Relaxed structures from a DFT study of H at the coincidence interface of Ir(111) with O-terminated α-quartz SiO2(0001)

They can include metastable forms and reference structures, such as a clean host or a free molecule. Learned potentials proposed many of the starting structures, and made any amorphous part.

A slab (HIr78O48Si20), relaxed in r2SCAN with the first 25 atoms held:
147
Lattice="9.5154 2.3545 0 -6.7967 7.0634 0 0 0 35.48" pbc="T T F"
Si 3.661 5.939 15.06
Si 1.976 1.242 15.155
Si 6.921 3.018 15.202
Si -1.114 5.531 15.216
O 3.867 4.544 15.885
O -5.101 6.904 15.916
O 6.925 4.425 15.984
O 2.847 6.952 16.038
O -1.066 4.178 16.082
O 1.692 2.418 16.311
O -1.355 6.789 16.251
O 6.952 1.861 16.377
Ir 4.201 4.455 17.87
Ir -5.232 6.776 17.913
Ir 0.219 2.044 17.989
Ir 2.89 2.078 17.992
Ir 5.61 2.068 18.002
Ir 8.272 2.054 17.991
Ir -3.903 4.432 18.013
Ir -1.19 4.361 18.028
Ir 1.52 4.444 18.036
Ir 6.935 4.45 17.953
Ir -2.529 6.747 17.958
Ir 0.112 6.715 18.015
Ir 2.864 6.812 17.964
H -1.357 2.407 6.333
O 3.763 2.881 6.527
O -3.601 3.767 6.48
O 0.701 6.232 6.479
O -4.458 5.081 6.66
O 2.49 9.232 6.862
O -1.25 2.338 7.286
O 0.187 7.412 7.376
O 3.196 3.926 7.589
Si -0.446 1.028 7.854
Si -3.687 4.45 7.952
Si 4.177 2.72 8.091
Si 0.999 6.174 8.077
O 0.972 1.576 8.48
O 5.654 3.059 8.576
O -2.442 5.235 8.576
O 2.426 6.419 8.722
O 3.552 1.56 9.009
O 0.17 5.168 9.014
O 4.998 6.092 9.129
O 8.231 2.931 9.2
Si 2.053 1.332 9.615
Si 6.747 2.792 9.747
Si -1.291 5.012 9.694
Si 3.536 6.024 9.823
O -1.47 3.546 10.323
O -4.811 6.904 10.252
O -0.276 8.363 10.319
O 3.273 4.552 10.436
O 1.858 2.37 10.847
O -1.426 6.095 10.888
O 6.503 3.853 10.957
O 3.471 7.089 11.027
Si -2.209 2.777 11.534
Si -5.514 6.175 11.514
Si -0.709 7.397 11.525
Si 2.5 3.657 11.56
O 2.748 9.383 12.068
O 1.28 4.475 12.241
O -3.241 3.741 12.308
O 0.643 7.001 12.329
O -1.778 8.088 12.505
O -1.087 2.312 12.589
O 3.571 3.216 12.685
O -4.458 6 12.733
Si -0.336 1.041 13.207
Si 1.249 5.783 13.198
Si -3.581 4.839 13.442
Si 4.418 2.127 13.513
O 2.779 5.941 13.7
O 1.009 1.562 13.919
O -2.247 5.496 14.07
O 8.235 2.718 14.325
O 5.634 2.864 14.263
O 0.327 5.654 14.511
O 3.491 1.399 14.624
O 5.121 6.507 14.655
Ir -1.188 1.298 20.098
Ir 4.237 1.305 20.117
Ir 5.588 3.658 20.107
Ir -3.914 6.014 20.117
Ir 1.524 6.014 20.111
Ir 4.23 6.008 20.134
Ir 2.893 8.371 20.096
Ir 1.532 1.28 20.175
Ir -2.567 3.63 20.155
Ir 0.166 3.638 20.182
Ir 2.902 3.655 20.164
Ir -1.207 5.981 20.19
Ir 0.158 8.353 20.215
Ir 0.164 0.497 22.354
Ir -1.202 2.848 22.352
Ir 1.528 2.85 22.383
Ir 6.959 2.849 22.384
Ir 4.241 2.85 22.355
Ir -2.561 5.212 22.374
Ir 0.16 5.202 22.366
Ir 2.889 5.209 22.366
Ir 5.596 5.201 22.375
Ir -3.919 7.552 22.36
Ir -1.192 7.562 22.394
Ir 1.526 7.557 22.358
Ir 4.24 7.553 22.383
Ir 0.165 2.066 24.597
Ir 2.883 2.067 24.604
Ir 5.6 2.068 24.607
Ir 8.319 2.071 24.6
Ir -3.917 4.419 24.602
Ir -1.198 4.418 24.601
Ir 1.523 4.42 24.598
Ir 4.242 4.419 24.601
Ir 6.96 4.42 24.597
Ir -5.275 6.774 24.594
Ir -2.558 6.774 24.601
Ir 0.166 6.776 24.6
Ir 2.883 6.775 24.595
Ir -1.197 1.284 26.803
Ir 1.523 1.282 26.811
Ir 4.242 1.281 26.801
Ir -2.558 3.641 26.805
Ir 0.163 3.636 26.804
Ir 2.881 3.637 26.813
Ir 5.599 3.638 26.806
Ir -3.919 5.99 26.811
Ir -1.193 5.992 26.807
Ir 1.525 5.995 26.795
Ir 4.239 5.99 26.821
Ir 0.165 8.347 26.823
Ir 2.882 8.349 26.8
Ir 0.164 0.5 28.976
Ir -1.195 2.849 28.975
Ir 1.523 2.857 28.983
Ir 4.244 2.85 28.975
Ir 6.959 2.858 28.981
Ir -2.553 5.214 28.978
Ir 0.166 5.204 28.975
Ir 2.878 5.206 28.98
Ir 5.609 5.207 28.98
Ir -3.912 7.562 28.978
Ir -1.197 7.557 28.979
Ir 1.528 7.562 28.977
Ir 4.238 7.559 28.982

A slab (HIr78O48Si20), relaxed in r2SCAN with the first 25 atoms held:
147
Lattice="9.5154 2.3545 0 -6.7967 7.0634 0 0 0 35.48" pbc="T T F"
Si 3.661 5.939 15.06
Si 1.976 1.242 15.155
Si 6.921 3.018 15.202
Si -1.114 5.531 15.216
O 3.867 4.544 15.885
O -5.101 6.904 15.916
O 6.925 4.425 15.984
O 2.847 6.952 16.038
O -1.066 4.178 16.082
O 1.692 2.418 16.311
O -1.355 6.789 16.251
O 6.952 1.861 16.377
Ir 4.201 4.455 17.87
Ir -5.232 6.776 17.913
Ir 0.219 2.044 17.989
Ir 2.89 2.078 17.992
Ir 5.61 2.068 18.002
Ir 8.272 2.054 17.991
Ir -3.903 4.432 18.013
Ir -1.19 4.361 18.028
Ir 1.52 4.444 18.036
Ir 6.935 4.45 17.953
Ir -2.529 6.747 17.958
Ir 0.112 6.715 18.015
Ir 2.864 6.812 17.964
O -0.29 1.999 6.203
H 5.061 6.16 6.181
O 3.835 2.887 6.352
O 8.765 3.043 6.392
O 0.75 6.034 6.522
O -3.795 4.345 6.623
O 3.243 4.017 7.321
O 0.337 7.329 7.347
Si -0.904 1.565 7.852
O -2.11 2.664 7.895
Si 3.976 2.702 7.962
Si -3.17 3.883 8.023
Si 1.11 6.108 8.107
O 0.508 1.851 8.631
O -2.341 5.145 8.647
O 2.601 6.326 8.617
O 3.122 1.593 8.724
O 5.38 2.905 8.663
O 7.999 2.756 8.855
O 5.167 5.856 9.101
O 0.289 5.216 9.161
Si 1.741 1.424 9.56
Si 6.63 2.727 9.671
Si 3.698 5.922 9.747
Si -1.204 5.023 9.783
O -5.069 6.973 10.131
O 3.286 4.486 10.388
O -0.274 8.34 10.351
O -1.316 3.563 10.454
O 6.565 3.858 10.837
O 1.806 2.378 10.864
O 3.595 7.008 10.935
O -1.426 6.1 10.963
Si -5.514 6.127 11.436
Si -2.164 2.729 11.537
Si 2.491 3.66 11.543
Si -0.703 7.404 11.575
O 2.737 9.225 12.123
O 1.285 4.503 12.22
O -3.208 3.663 12.333
O 0.654 7.03 12.374
O -1.775 8.106 12.538
O -1.097 2.175 12.598
O -4.368 5.982 12.583
O 3.552 3.217 12.681
Si -0.328 0.927 13.224
Si 1.253 5.786 13.206
Si -3.564 4.828 13.396
Si 4.41 2.151 13.524
O 2.781 5.931 13.703
O 1.019 1.498 13.9
O -2.245 5.489 14.064
O 5.637 2.898 14.255
O 8.249 2.657 14.372
O 0.331 5.637 14.518
O 3.495 1.426 14.646
O 5.097 6.547 14.615
Ir -1.188 1.298 20.098
Ir 4.237 1.305 20.117
Ir 5.588 3.658 20.107
Ir -3.914 6.014 20.118
Ir 1.525 6.014 20.11
Ir 4.23 6.008 20.133
Ir 2.892 8.371 20.096
Ir 1.532 1.28 20.175
Ir -2.567 3.63 20.154
Ir 0.166 3.638 20.182
Ir 2.902 3.655 20.164
Ir -1.208 5.981 20.189
Ir 0.158 8.353 20.214
Ir 0.163 0.497 22.354
Ir -1.202 2.848 22.352
Ir 1.528 2.85 22.383
Ir 6.959 2.849 22.384
Ir 4.241 2.85 22.355
Ir -2.561 5.212 22.374
Ir 0.16 5.202 22.366
Ir 2.889 5.209 22.366
Ir 5.596 5.201 22.375
Ir -3.92 7.552 22.361
Ir -1.192 7.562 22.394
Ir 1.526 7.557 22.358
Ir 4.24 7.553 22.383
Ir 0.165 2.066 24.597
Ir 2.884 2.067 24.604
Ir 5.6 2.068 24.607
Ir 8.319 2.071 24.6
Ir -3.917 4.419 24.602
Ir -1.198 4.418 24.601
Ir 1.523 4.42 24.598
Ir 4.242 4.419 24.601
Ir 6.96 4.42 24.597
Ir -5.275 6.774 24.594
Ir -2.558 6.774 24.601
Ir 0.166 6.776 24.6
Ir 2.883 6.775 24.595
Ir -1.197 1.285 26.803
Ir 1.524 1.282 26.811
Ir 4.242 1.281 26.801
Ir -2.558 3.641 26.805
Ir 0.164 3.636 26.804
Ir 2.881 3.637 26.813
Ir 5.599 3.638 26.806
Ir -3.918 5.99 26.811
Ir -1.193 5.992 26.807
Ir 1.525 5.995 26.795
Ir 4.239 5.991 26.821
Ir 0.165 8.347 26.823
Ir 2.882 8.349 26.8
Ir 0.164 0.5 28.976
Ir -1.195 2.849 28.975
Ir 1.523 2.857 28.983
Ir 4.244 2.85 28.975
Ir 6.959 2.858 28.981
Ir -2.553 5.214 28.978
Ir 0.166 5.204 28.975
Ir 2.878 5.206 28.98
Ir 5.609 5.207 28.98
Ir -3.912 7.562 28.978
Ir -1.196 7.557 28.979
Ir 1.528 7.562 28.977
Ir 4.238 7.56 28.982

A slab (HIr78O48Si20), relaxed in r2SCAN with the first 25 atoms held:
147
Lattice="9.5154 2.3545 0 -6.7967 7.0634 0 0 0 35.48" pbc="T T F"
Si 3.661 5.939 15.06
Si 1.976 1.242 15.155
Si 6.921 3.018 15.202
Si -1.114 5.531 15.216
O 3.867 4.544 15.885
O -5.101 6.904 15.916
O 6.925 4.425 15.984
O 2.847 6.952 16.038
O -1.066 4.178 16.082
O 1.692 2.418 16.311
O -1.355 6.789 16.251
O 6.952 1.861 16.377
Ir 4.201 4.455 17.87
Ir -5.232 6.776 17.913
Ir 0.219 2.044 17.989
Ir 2.89 2.078 17.992
Ir 5.61 2.068 18.002
Ir 8.272 2.054 17.991
Ir -3.903 4.432 18.013
Ir -1.19 4.361 18.028
Ir 1.52 4.444 18.036
Ir 6.935 4.45 17.953
Ir -2.529 6.747 17.958
Ir 0.112 6.715 18.015
Ir 2.864 6.812 17.964
O -1.037 1.632 6.498
O 3.729 2.913 6.5
O -4.232 4.864 6.527
O 0.68 6.343 6.508
O -1.398 2.829 7.512
O -4.854 6.012 7.461
O 0.126 7.462 7.523
O 3.146 3.932 7.602
Si -0.586 1.525 8.05
Si 4.143 2.725 8.053
Si -3.88 4.881 8.108
Si 0.962 6.187 8.093
O 0.943 1.608 8.489
O 5.609 3.059 8.577
O -2.446 5.327 8.645
O 2.396 6.425 8.741
O 3.527 1.543 8.96
O 0.174 5.122 9.007
O 8.186 2.907 9.09
O 4.989 6.158 9.126
Si 2.061 1.34 9.615
Si 6.707 2.781 9.724
Si -1.277 5.022 9.71
Si 3.526 6.044 9.821
O -4.83 6.916 10.246
O -1.457 3.534 10.307
O -0.255 8.36 10.317
O 3.299 4.566 10.437
O 1.866 2.393 10.826
O 6.533 3.852 10.93
O -1.367 6.075 10.932
O 3.447 7.107 11.032
Si -2.21 2.787 11.529
Si -5.529 6.185 11.521
Si -0.684 7.406 11.542
Si 2.51 3.679 11.554
O -6.774 7.064 12.049
O 1.282 4.501 12.216
O -3.247 3.76 12.279
O 0.668 7.039 12.353
O -1.777 8.106 12.488
O -1.097 2.329 12.595
O 3.567 3.22 12.68
O -4.462 6.011 12.726
Si -0.341 1.057 13.212
Si 1.255 5.793 13.2
Si -3.583 4.847 13.436
Si 4.417 2.132 13.512
O 2.784 5.936 13.696
O 1.009 1.568 13.916
O -2.246 5.496 14.062
O 8.232 2.719 14.316
O 5.637 2.867 14.254
O 0.323 5.648 14.499
O 3.489 1.397 14.611
O 5.119 6.504 14.637
Ir -1.187 1.298 20.098
Ir 4.238 1.305 20.116
Ir 5.589 3.657 20.107
Ir -3.914 6.014 20.118
Ir 1.524 6.014 20.111
Ir 4.231 6.008 20.134
Ir 2.892 8.371 20.096
Ir 1.532 1.28 20.175
Ir -2.566 3.63 20.155
Ir 0.166 3.638 20.182
Ir 2.902 3.655 20.164
Ir -1.207 5.982 20.19
Ir 0.159 8.353 20.215
Ir 0.165 0.497 22.355
Ir -1.202 2.849 22.351
Ir 1.529 2.85 22.382
Ir 4.241 2.852 22.356
Ir 6.96 2.85 22.384
Ir -2.561 5.212 22.374
Ir 0.16 5.202 22.367
Ir 2.891 5.21 22.365
Ir 5.596 5.201 22.375
Ir -3.919 7.551 22.36
Ir -1.193 7.562 22.395
Ir 1.528 7.556 22.358
Ir 4.241 7.553 22.383
Ir 0.165 2.066 24.596
Ir 2.884 2.067 24.603
Ir 5.6 2.066 24.604
Ir 8.318 2.073 24.596
Ir -3.917 4.42 24.604
Ir -1.197 4.418 24.602
Ir 1.524 4.419 24.597
Ir 4.242 4.419 24.602
Ir 6.96 4.421 24.598
Ir -5.275 6.774 24.595
Ir -2.558 6.774 24.602
Ir 0.168 6.776 24.597
Ir 2.883 6.776 24.595
Ir -1.198 1.286 26.8
Ir 1.524 1.28 26.808
Ir 4.242 1.279 26.799
Ir -2.56 3.643 26.81
Ir 0.163 3.636 26.801
Ir 2.883 3.638 26.81
Ir 5.6 3.643 26.805
Ir -3.919 5.987 26.817
Ir -1.196 5.99 26.805
Ir 1.527 5.995 26.793
Ir 4.244 5.992 26.826
Ir 0.166 8.346 26.819
Ir 2.886 8.346 26.798
Ir 0.164 0.499 28.973
Ir -1.176 2.841 28.974
Ir 4.245 2.85 28.973
Ir 1.524 2.857 28.98
Ir 6.963 2.855 28.978
Ir -2.521 5.238 29.003
Ir 0.166 5.205 28.972
Ir 2.862 5.194 28.979
Ir 5.615 5.167 29.006
Ir -3.914 7.583 28.977
Ir -1.196 7.562 28.976
Ir 1.525 7.56 28.974
Ir 4.202 7.575 29.008
H -3.921 4.425 29.993

A slab (HIr78O48Si20), relaxed in r2SCAN with the first 25 atoms held:
147
Lattice="9.5154 2.3545 0 -6.7967 7.0634 0 0 0 35.48" pbc="T T F"
Si 3.661 5.939 15.06
Si 1.976 1.242 15.155
Si 6.921 3.018 15.202
Si -1.114 5.531 15.216
O 3.867 4.544 15.885
O -5.101 6.904 15.916
O 6.925 4.425 15.984
O 2.847 6.952 16.038
O -1.066 4.178 16.082
O 1.692 2.418 16.311
O -1.355 6.789 16.251
O 6.952 1.861 16.377
Ir 4.201 4.455 17.87
Ir -5.232 6.776 17.913
Ir 0.219 2.044 17.989
Ir 2.89 2.078 17.992
Ir 5.61 2.068 18.002
Ir 8.272 2.054 17.991
Ir -3.903 4.432 18.013
Ir -1.19 4.361 18.028
Ir 1.52 4.444 18.036
Ir 6.935 4.45 17.953
Ir -2.529 6.747 17.958
Ir 0.112 6.715 18.015
Ir 2.864 6.812 17.964
O 1.229 5.182 6.389
O -1.005 1.655 6.506
H 3.24 3.765 6.45
O -4.241 4.772 6.556
O 0.569 6.583 6.645
O 4.898 1.472 6.671
O 3.294 3.579 7.393
O -4.847 5.951 7.42
O -1.36 2.85 7.487
Si 4.335 2.384 7.83
Si 1.169 5.743 7.913
Si -0.583 1.536 8.074
Si -3.855 4.869 8.134
O 0.942 1.616 8.509
O -2.415 5.329 8.628
O 5.535 3.131 8.673
O 2.449 6.306 8.672
O 3.54 1.522 8.994
O 0.189 5.09 8.995
O 8.15 2.927 9.081
O 5.024 6.181 9.186
Si 2.091 1.353 9.621
Si 6.667 2.808 9.74
Si -1.257 5.02 9.707
Si 3.54 6.022 9.831
O -4.845 6.92 10.247
O -1.457 3.535 10.308
O -0.245 8.371 10.318
O 3.308 4.577 10.494
O 1.855 2.393 10.843
O -1.337 6.072 10.924
O 6.565 3.843 10.991
O 3.385 7.134 10.992
Si -2.198 2.799 11.547
Si -5.557 6.192 11.506
Si -0.672 7.414 11.533
Si 2.509 3.669 11.572
O 0.006 0.019 12.049
O 1.277 4.491 12.237
O -3.242 3.774 12.286
O 0.67 7.043 12.364
O -1.772 8.093 12.491
O -1.08 2.371 12.625
O 3.555 3.206 12.71
O -4.499 5.996 12.724
Si -0.341 1.076 13.212
Si 1.253 5.793 13.201
Si -3.593 4.855 13.437
Si 4.418 2.115 13.516
O 2.784 5.939 13.7
O 1.015 1.57 13.919
O -2.259 5.507 14.074
O 8.236 2.735 14.323
O 5.634 2.855 14.267
O 0.324 5.65 14.509
O 3.494 1.381 14.626
O 5.12 6.505 14.648
Ir -1.187 1.298 20.098
Ir 4.238 1.305 20.117
Ir 5.588 3.658 20.107
Ir -3.914 6.014 20.118
Ir 1.525 6.014 20.111
Ir 4.231 6.008 20.134
Ir 2.893 8.371 20.096
Ir 1.532 1.28 20.175
Ir -2.566 3.63 20.155
Ir 0.166 3.638 20.182
Ir 2.902 3.655 20.164
Ir -1.207 5.981 20.19
Ir 0.158 8.353 20.215
Ir 0.164 0.497 22.354
Ir -1.202 2.848 22.352
Ir 1.529 2.85 22.383
Ir 6.96 2.849 22.384
Ir 4.241 2.85 22.355
Ir -2.561 5.212 22.374
Ir 0.16 5.202 22.366
Ir 2.89 5.209 22.366
Ir 5.596 5.201 22.375
Ir -3.919 7.552 22.36
Ir -1.192 7.562 22.394
Ir 1.526 7.557 22.358
Ir 4.24 7.553 22.383
Ir 0.165 2.066 24.597
Ir 2.884 2.067 24.604
Ir 5.6 2.068 24.607
Ir 8.32 2.071 24.6
Ir -3.917 4.419 24.602
Ir -1.197 4.418 24.601
Ir 1.523 4.42 24.598
Ir 4.242 4.419 24.601
Ir 6.961 4.42 24.597
Ir -5.275 6.774 24.594
Ir -2.558 6.774 24.601
Ir 0.166 6.776 24.6
Ir 2.883 6.775 24.595
Ir -1.197 1.285 26.803
Ir 1.524 1.282 26.811
Ir 4.243 1.281 26.801
Ir -2.557 3.641 26.805
Ir 0.164 3.636 26.804
Ir 2.882 3.637 26.813
Ir 5.599 3.638 26.806
Ir -3.918 5.99 26.811
Ir -1.192 5.992 26.807
Ir 1.525 5.995 26.795
Ir 4.24 5.991 26.821
Ir 0.165 8.347 26.823
Ir 2.882 8.349 26.8
Ir 0.164 0.5 28.976
Ir -1.195 2.849 28.975
Ir 1.524 2.857 28.983
Ir 4.244 2.85 28.975
Ir 6.959 2.858 28.981
Ir -2.553 5.214 28.978
Ir 0.166 5.204 28.975
Ir 2.878 5.206 28.98
Ir 5.609 5.207 28.98
Ir -3.912 7.562 28.978
Ir -1.196 7.557 28.979
Ir 1.529 7.562 28.977
Ir 4.239 7.56 28.982

A slab (HIr78O48Si20), relaxed in r2SCAN with the first 25 atoms held:
147
Lattice="9.5154 2.3545 0 -6.7967 7.0634 0 0 0 35.48" pbc="T T F"
Si 3.661 5.939 15.06
Si 1.976 1.242 15.155
Si 6.921 3.018 15.202
Si -1.114 5.531 15.216
O 3.867 4.544 15.885
O -5.101 6.904 15.916
O 6.925 4.425 15.984
O 2.847 6.952 16.038
O -1.066 4.178 16.082
O 1.692 2.418 16.311
O -1.355 6.789 16.251
O 6.952 1.861 16.377
Ir 4.201 4.455 17.87
Ir -5.232 6.776 17.913
Ir 0.219 2.044 17.989
Ir 2.89 2.078 17.992
Ir 5.61 2.068 18.002
Ir 8.272 2.054 17.991
Ir -3.903 4.432 18.013
Ir -1.19 4.361 18.028
Ir 1.52 4.444 18.036
Ir 6.935 4.45 17.953
Ir -2.529 6.747 17.958
Ir 0.112 6.715 18.015
Ir 2.864 6.812 17.964
O -1.037 1.632 6.498
O 3.729 2.915 6.5
O -4.232 4.865 6.527
O 0.68 6.344 6.508
O -1.398 2.829 7.513
O -4.854 6.013 7.46
O 0.126 7.462 7.523
O 3.146 3.933 7.603
Si -0.586 1.525 8.05
Si 4.142 2.726 8.054
Si -3.88 4.882 8.108
Si 0.962 6.188 8.093
O 0.943 1.608 8.489
O 5.609 3.059 8.578
O -2.446 5.327 8.645
O 2.395 6.426 8.742
O 3.527 1.544 8.961
O 0.174 5.122 9.007
O 8.186 2.907 9.09
O 4.988 6.159 9.126
Si 2.061 1.341 9.616
Si 6.707 2.781 9.725
Si -1.277 5.022 9.71
Si 3.526 6.045 9.821
O -4.83 6.916 10.246
O -1.456 3.534 10.307
O -0.256 8.361 10.317
O 3.299 4.566 10.437
O 1.866 2.393 10.826
O 6.533 3.852 10.931
O -1.367 6.075 10.933
O 3.447 7.108 11.032
Si -2.21 2.788 11.529
Si -5.529 6.186 11.521
Si -0.685 7.406 11.542
Si 2.509 3.679 11.554
O -6.774 7.065 12.049
O 1.282 4.501 12.216
O -3.247 3.761 12.279
O 0.668 7.04 12.353
O -1.777 8.106 12.487
O -1.097 2.33 12.595
O 3.567 3.22 12.68
O -4.462 6.012 12.726
Si -0.341 1.057 13.213
Si 1.255 5.793 13.2
Si -3.583 4.847 13.436
Si 4.417 2.132 13.512
O 2.784 5.936 13.696
O 1.009 1.569 13.916
O -2.246 5.497 14.062
O 8.233 2.719 14.317
O 5.637 2.868 14.254
O 0.323 5.648 14.5
O 3.489 1.397 14.611
O 5.119 6.504 14.637
Ir -1.187 1.298 20.098
Ir 4.238 1.306 20.116
Ir 5.589 3.657 20.107
Ir -3.914 6.014 20.118
Ir 1.524 6.015 20.111
Ir 4.231 6.009 20.134
Ir 2.892 8.371 20.096
Ir 1.533 1.28 20.175
Ir -2.566 3.63 20.155
Ir 0.166 3.637 20.182
Ir 2.902 3.656 20.164
Ir -1.208 5.982 20.189
Ir 0.159 8.355 20.216
Ir 0.166 0.497 22.354
Ir -1.201 2.848 22.352
Ir 1.53 2.85 22.381
Ir 6.96 2.849 22.387
Ir 4.241 2.852 22.356
Ir -2.561 5.213 22.375
Ir 0.16 5.202 22.365
Ir 2.89 5.21 22.364
Ir 5.596 5.203 22.374
Ir -3.918 7.552 22.36
Ir -1.193 7.561 22.394
Ir 1.526 7.557 22.358
Ir 4.241 7.554 22.382
Ir 0.165 2.067 24.596
Ir 2.884 2.067 24.601
Ir 5.601 2.068 24.607
Ir 8.319 2.071 24.6
Ir -3.916 4.419 24.605
Ir -1.197 4.419 24.598
Ir 1.524 4.42 24.596
Ir 4.242 4.418 24.6
Ir 6.962 4.42 24.598
Ir -5.275 6.774 24.597
Ir -2.557 6.775 24.604
Ir 0.168 6.776 24.598
Ir 2.884 6.776 24.592
Ir -1.195 1.285 26.801
Ir 1.526 1.279 26.809
Ir 4.24 1.276 26.8
Ir -2.559 3.647 26.804
Ir 0.164 3.637 26.8
Ir 2.881 3.637 26.809
Ir 5.599 3.639 26.805
Ir -3.917 5.99 26.817
Ir -1.196 5.993 26.805
Ir 1.527 5.995 26.791
Ir 4.243 5.994 26.82
Ir 0.166 8.346 26.822
Ir 2.889 8.349 26.8
Ir 0.146 0.507 28.97
Ir -1.193 2.852 28.973
Ir 1.524 2.857 28.979
Ir 4.242 2.851 28.973
Ir 6.959 2.858 28.979
Ir -2.517 5.198 29.012
Ir 0.166 5.204 28.971
Ir 2.878 5.207 28.976
Ir 5.611 5.187 28.974
Ir 4.209 7.537 29.016
Ir -3.916 7.599 29.011
Ir -1.179 7.57 28.973
Ir 1.531 7.561 28.975
H -3.915 5.99 29.993

A slab (HIr77O48Si20), relaxed in r2SCAN with the first 25 atoms held:
146
Lattice="9.5154 2.3545 0 -6.7967 7.0634 0 0 0 35.48" pbc="T T F"
Si 3.661 5.939 15.06
Si 1.976 1.242 15.155
Si 6.921 3.018 15.202
Si -1.114 5.531 15.216
O 3.867 4.544 15.885
O -5.101 6.904 15.916
O 6.925 4.425 15.984
O 2.847 6.952 16.038
O -1.066 4.178 16.082
O 1.692 2.418 16.311
O -1.355 6.789 16.251
O 6.952 1.861 16.377
Ir 4.201 4.455 17.87
Ir -5.232 6.776 17.913
Ir 0.219 2.044 17.989
Ir 2.89 2.078 17.992
Ir 5.61 2.068 18.002
Ir 8.272 2.054 17.991
Ir -3.903 4.432 18.013
Ir -1.19 4.361 18.028
Ir 1.52 4.444 18.036
Ir 6.935 4.45 17.953
Ir -2.529 6.747 17.958
Ir 0.112 6.715 18.015
Ir 2.864 6.812 17.964
O -1.038 1.632 6.499
O 3.728 2.915 6.501
O -4.23 4.863 6.527
O 0.682 6.341 6.507
O -1.399 2.829 7.513
O -4.853 6.011 7.459
O 0.127 7.46 7.521
O 3.144 3.933 7.604
Si -0.587 1.525 8.05
Si 4.141 2.727 8.054
Si -3.879 4.881 8.108
Si 0.963 6.186 8.093
O 0.942 1.608 8.49
O 5.607 3.06 8.578
O -2.446 5.327 8.646
O 2.395 6.426 8.742
O 3.526 1.544 8.961
O 0.174 5.121 9.007
O 8.185 2.907 9.09
O 4.988 6.158 9.126
Si 2.06 1.341 9.616
Si 6.705 2.781 9.725
Si -1.277 5.021 9.711
Si 3.526 6.044 9.822
O -4.831 6.916 10.246
O -1.456 3.533 10.307
O -0.257 8.36 10.316
O 3.299 4.566 10.437
O 1.865 2.393 10.827
O 6.532 3.852 10.931
O -1.367 6.075 10.934
O 3.447 7.107 11.032
Si -2.21 2.787 11.53
Si -5.529 6.186 11.521
Si -0.685 7.406 11.542
Si 2.509 3.679 11.554
O -6.775 7.065 12.049
O 1.282 4.502 12.216
O -3.248 3.761 12.279
O 0.668 7.041 12.354
O -1.778 8.106 12.487
O -1.098 2.33 12.596
O 3.567 3.22 12.681
O -4.462 6.012 12.727
Si -0.341 1.057 13.213
Si 1.255 5.794 13.2
Si -3.583 4.847 13.436
Si 4.417 2.132 13.512
O 2.784 5.936 13.696
O 1.01 1.569 13.915
O -2.246 5.496 14.062
O 8.233 2.719 14.317
O 5.638 2.867 14.254
O 0.323 5.648 14.5
O 3.489 1.397 14.611
O 5.119 6.503 14.637
Ir -1.188 1.298 20.096
Ir 4.238 1.306 20.116
Ir 5.587 3.659 20.106
Ir -3.91 6.012 20.123
Ir 1.525 6.015 20.111
Ir 4.231 6.012 20.139
Ir 2.894 8.374 20.095
Ir 1.533 1.281 20.171
Ir -2.571 3.628 20.159
Ir 0.168 3.637 20.18
Ir 2.902 3.656 20.161
Ir -1.205 5.981 20.188
Ir 0.158 8.355 20.214
Ir -1.199 2.848 22.347
Ir 0.165 0.5 22.351
Ir 1.53 2.849 22.387
Ir 4.24 2.85 22.35
Ir 6.96 2.849 22.381
Ir -2.55 5.208 22.382
Ir 0.163 5.202 22.363
Ir 2.889 5.211 22.363
Ir 5.59 5.198 22.388
Ir -3.919 7.554 22.355
Ir -1.192 7.563 22.39
Ir 1.526 7.558 22.353
Ir 4.241 7.563 22.389
Ir 0.168 2.071 24.599
Ir 2.88 2.069 24.604
Ir 5.598 2.07 24.605
Ir 8.321 2.074 24.595
Ir -3.916 4.417 24.61
Ir -1.197 4.419 24.596
Ir 1.525 4.414 24.596
Ir 4.243 4.418 24.598
Ir 6.966 4.42 24.598
Ir -5.275 6.772 24.59
Ir -2.558 6.779 24.598
Ir 0.168 6.773 24.597
Ir 2.88 6.768 24.589
Ir -1.163 1.3 26.809
Ir 1.518 1.31 26.84
Ir 4.211 1.294 26.806
Ir -2.553 3.645 26.792
Ir 0.201 3.625 26.85
Ir 5.603 3.64 26.791
Ir -3.923 5.996 26.792
Ir -1.195 5.994 26.781
Ir 1.527 5.962 26.798
Ir 4.239 5.993 26.805
Ir 0.169 8.347 26.81
Ir 2.886 8.347 26.776
Ir 2.851 3.612 26.864
Ir -1.246 2.868 28.945
Ir 4.297 2.854 28.943
Ir 0.152 5.25 28.94
Ir 0.114 0.483 28.981
Ir 6.96 2.877 28.974
Ir -2.536 5.23 28.967
Ir 2.903 5.242 28.953
Ir 5.61 5.191 28.967
Ir -3.87 7.544 28.991
Ir -1.21 7.541 28.971
Ir 1.55 7.561 28.974
Ir 4.226 7.551 28.965
H 1.52 1.101 29.886
